Relaxed structures from a DFT study of an adlayer of CH3 on Al-terminated RuAl(100)

They can include metastable forms and reference structures, such as a clean host or a free molecule. Learned potentials proposed many of the starting structures, and made any amorphous part.

A slab (Al48C14H42Ru36), relaxed in rev-vdW-DF2 with the first 48 atoms held:
140
Lattice="10.7907 0 0 -4.1503 9.9606 0 0 0 25" pbc="T T F"
Al 0 0 6
Al 4.15 0.83 6
Al 8.3 1.66 6
Al 1.66 2.49 6
Al 5.81 3.32 6
Al -0.83 4.15 6
Al 3.32 4.98 6
Al 7.471 5.81 6
Al 0.83 6.64 6
Al 4.98 7.471 6
Al -1.66 8.3 6
Al 2.49 9.131 6
Ru 2.075 0.415 7.496
Ru 6.225 1.245 7.496
Ru -0.415 2.075 7.496
Ru 3.735 2.905 7.496
Ru 7.886 3.735 7.496
Ru 1.245 4.565 7.496
Ru 5.395 5.395 7.496
Ru -1.245 6.225 7.496
Ru 2.905 7.056 7.496
Ru 7.055 7.886 7.496
Ru 0.415 8.716 7.496
Ru 4.565 9.546 7.496
Al 0 0 8.993
Al 4.15 0.83 8.993
Al 8.3 1.66 8.993
Al 1.66 2.49 8.993
Al 5.81 3.32 8.993
Al -0.83 4.15 8.993
Al 3.32 4.98 8.993
Al 7.471 5.81 8.993
Al 0.83 6.64 8.993
Al 4.98 7.471 8.993
Al -1.66 8.3 8.993
Al 2.49 9.131 8.993
Ru 2.075 0.415 10.489
Ru 6.225 1.245 10.489
Ru -0.415 2.075 10.489
Ru 3.735 2.905 10.489
Ru 7.886 3.735 10.489
Ru 1.245 4.565 10.489
Ru 5.395 5.395 10.489
Ru -1.245 6.225 10.489
Ru 2.905 7.056 10.489
Ru 7.055 7.886 10.489
Ru 0.415 8.716 10.489
Ru 4.565 9.546 10.489
Al 8.24 1.718 11.948
Al -0.858 4.165 11.924
Al 0.772 6.694 11.946
Al 2.462 9.144 11.923
Al 4.168 0.854 12.021
Al 1.675 2.455 11.997
Al 5.763 3.32 12.022
Al 3.433 4.913 11.972
Al 7.484 5.839 12.022
Al 5.003 7.434 11.998
Al -1.706 8.303 12.018
Al -4.035 9.902 11.973
Ru 1.306 4.63 13.343
Ru 4.626 9.615 13.337
Ru -0.461 1.953 13.422
Ru 2.87 6.927 13.414
Ru 7.806 3.784 13.491
Ru 0.34 8.757 13.49
Ru 3.71 2.862 13.575
Ru 7.035 7.856 13.57
Ru 2.114 0.48 13.677
Ru 6.334 1.254 13.695
Ru 5.415 5.442 13.665
Ru -1.138 6.243 13.687
Al -0.802 4.037 14.515
Al 2.526 8.996 14.512
Al 1.43 2.705 14.979
Al 3.232 4.912 15.03
Al 4.798 7.679 14.967
Al 6.572 9.899 15.024
Al 8.464 2.032 15.135
Al 5.722 3.281 15.078
Al 7.621 5.712 15.147
Al 0.996 6.982 15.113
Al -1.757 8.272 15.08
Al 4.345 0.663 15.183
C 2.213 0.866 15.808
C 5.45 5.764 15.797
C 6.992 0.569 15.851
C -0.523 5.572 15.86
H 8.043 0.372 16.146
H 2.787 1.73 16.21
H 0.516 5.362 16.178
H 6.021 6.619 16.216
H -1.017 4.668 16.303
H 2.383 9.614 16.306
H 2.62 0.04 16.399
H 1.275 0.93 16.374
H 5.862 4.945 16.394
H 4.512 5.849 16.36
H 6.575 1.293 16.544
H -0.939 6.309 16.541
C 0.849 2.944 16.949
C 4.24 7.921 16.95
H 0.063 2.2 17.066
C 8.66 2.505 17.103
C 5.435 3.111 17.123
C 2.944 4.81 17.065
H 3.447 7.189 17.086
C 1.239 7.452 17.073
C -2.014 8.147 17.126
C 6.317 9.827 17.054
H 4.413 2.749 17.191
C 7.735 5.446 17.233
H -3.014 7.734 17.218
H 9.445 0.092 17.341
C 4.477 0.397 17.265
H 1.913 4.999 17.346
H 1.786 8.361 17.324
H 9.214 3.406 17.368
H 3.136 3.789 17.383
H 0.45 3.865 17.378
H 7.344 4.45 17.44
H 6.475 8.798 17.364
H 3.864 8.851 17.38
H 7.658 2.667 17.495
H 0.248 7.595 17.5
H -0.094 9.376 17.478
H 1.666 2.64 17.618
H 5.06 7.607 17.611
H 0.31 0.467 17.721
H 9.094 1.711 17.715
H 6.015 2.38 17.691
H 5.454 4.011 17.749
H 3.556 5.435 17.731
H 1.705 6.665 17.668
H -1.385 7.467 17.708
H -2.037 9.065 17.724
H 5.431 0.419 17.805
H 3.829 1.109 17.794
H -2.109 5.5 17.782
H 7.06 6.134 17.764

A slab (Al48C14H42Ru36), relaxed in rev-vdW-DF2 with the first 48 atoms held:
140
Lattice="10.7907 0 0 -4.1503 9.9606 0 0 0 25" pbc="T T F"
Al 0 0 6
Al 4.15 0.83 6
Al 8.3 1.66 6
Al 1.66 2.49 6
Al 5.81 3.32 6
Al -0.83 4.15 6
Al 3.32 4.98 6
Al 7.471 5.81 6
Al 0.83 6.64 6
Al 4.98 7.471 6
Al -1.66 8.3 6
Al 2.49 9.131 6
Ru 2.075 0.415 7.496
Ru 6.225 1.245 7.496
Ru -0.415 2.075 7.496
Ru 3.735 2.905 7.496
Ru 7.886 3.735 7.496
Ru 1.245 4.565 7.496
Ru 5.395 5.395 7.496
Ru -1.245 6.225 7.496
Ru 2.905 7.056 7.496
Ru 7.055 7.886 7.496
Ru 0.415 8.716 7.496
Ru 4.565 9.546 7.496
Al 0 0 8.993
Al 4.15 0.83 8.993
Al 8.3 1.66 8.993
Al 1.66 2.49 8.993
Al 5.81 3.32 8.993
Al -0.83 4.15 8.993
Al 3.32 4.98 8.993
Al 7.471 5.81 8.993
Al 0.83 6.64 8.993
Al 4.98 7.471 8.993
Al -1.66 8.3 8.993
Al 2.49 9.131 8.993
Ru 2.075 0.415 10.489
Ru 6.225 1.245 10.489
Ru -0.415 2.075 10.489
Ru 3.735 2.905 10.489
Ru 7.886 3.735 10.489
Ru 1.245 4.565 10.489
Ru 5.395 5.395 10.489
Ru -1.245 6.225 10.489
Ru 2.905 7.056 10.489
Ru 7.055 7.886 10.489
Ru 0.415 8.716 10.489
Ru 4.565 9.546 10.489
Al 4.143 0.852 11.917
Al 3.317 5.022 11.897
Al 0.824 6.646 11.945
Al 10.735 0.018 12.027
Al 8.282 1.627 11.955
Al 1.591 2.466 11.971
Al 5.916 3.315 11.994
Al -0.793 4.216 11.995
Al 7.5 5.77 12.043
Al 5.01 7.503 11.994
Al -1.681 8.226 12.005
Al 2.507 9.105 11.986
Ru 3.742 2.971 13.33
Ru 1.406 4.561 13.435
Ru 5.354 5.358 13.444
Ru 0.384 8.772 13.414
Ru 2.029 0.387 13.454
Ru 6.213 1.221 13.481
Ru 2.989 6.998 13.51
Ru -0.555 2.203 13.555
Ru -1.197 6.185 13.635
Ru 7.059 7.88 13.566
Ru 4.525 9.547 13.564
Ru 8.062 3.599 13.714
Al 4.102 0.89 14.643
Al 0.884 6.817 14.659
Al 1.61 2.406 14.885
Al 5.749 3.283 14.908
Al 7.397 5.749 14.884
Al 10.746 0.037 15.008
Al 5.009 7.535 15.048
Al -1.678 8.367 15.036
Al 2.418 9.092 15.006
Al 8.131 1.473 15.098
H 2.043 4.588 15.174
C 2.597 5.635 15.225
H 3.623 5.262 15.347
H -0.141 4.71 15.822
C -0.433 5.765 15.807
H 2.304 5.955 16.248
Al 8.63 3.744 16.345
H -1.299 5.979 16.43
H 0.326 6.242 16.491
C 1.867 2.704 16.834
C 5.061 3.31 16.83
H 6.354 5.766 16.821
C -0.087 0.26 16.997
H 4.468 2.4 17.011
H 4.396 4.176 16.968
C 7.38 5.406 16.997
C 4.809 7.29 17.031
C -1.488 8.456 17.035
C 1.911 8.878 16.955
H 6.689 1.294 17.085
C 7.713 1.684 17.13
H 2.413 3.623 17.073
H 1.01 9.48 17.16
H -0.457 1.255 17.257
H 2.408 1.863 17.295
H 0.898 2.762 17.334
H 4.422 6.302 17.329
H 1.652 7.845 17.254
H -1.276 9.499 17.325
H 4.094 8.026 17.412
H 0.901 0.164 17.457
H 7.917 6.199 17.536
H -0.684 7.856 17.481
H -2.424 8.187 17.548
H 5.887 9.485 17.467
H 8.357 0.935 17.61
H 5.848 3.344 17.59
H 5.745 7.454 17.584
H 2.677 9.202 17.673
H 7.168 4.646 17.765
H 7.651 2.487 17.883
C -1.104 3.784 18.059
H -0.223 4.439 18.081
H -0.793 2.797 18.427
H 8.99 4.179 18.82
H 3.004 5.505 18.918
H 4.923 0.934 19.335
H 3.156 1.159 19.414
H 1.9 4.219 19.472
Al 4.38 3.446 19.742
C 2.865 4.708 19.669
C 4.116 1.497 19.833
H 6.337 5.182 19.897
H 6.991 3.525 20.055
C 6.132 4.174 20.291
H 2.782 5.227 20.64
H 4.13 1.175 20.89
H 6.125 4.273 21.392
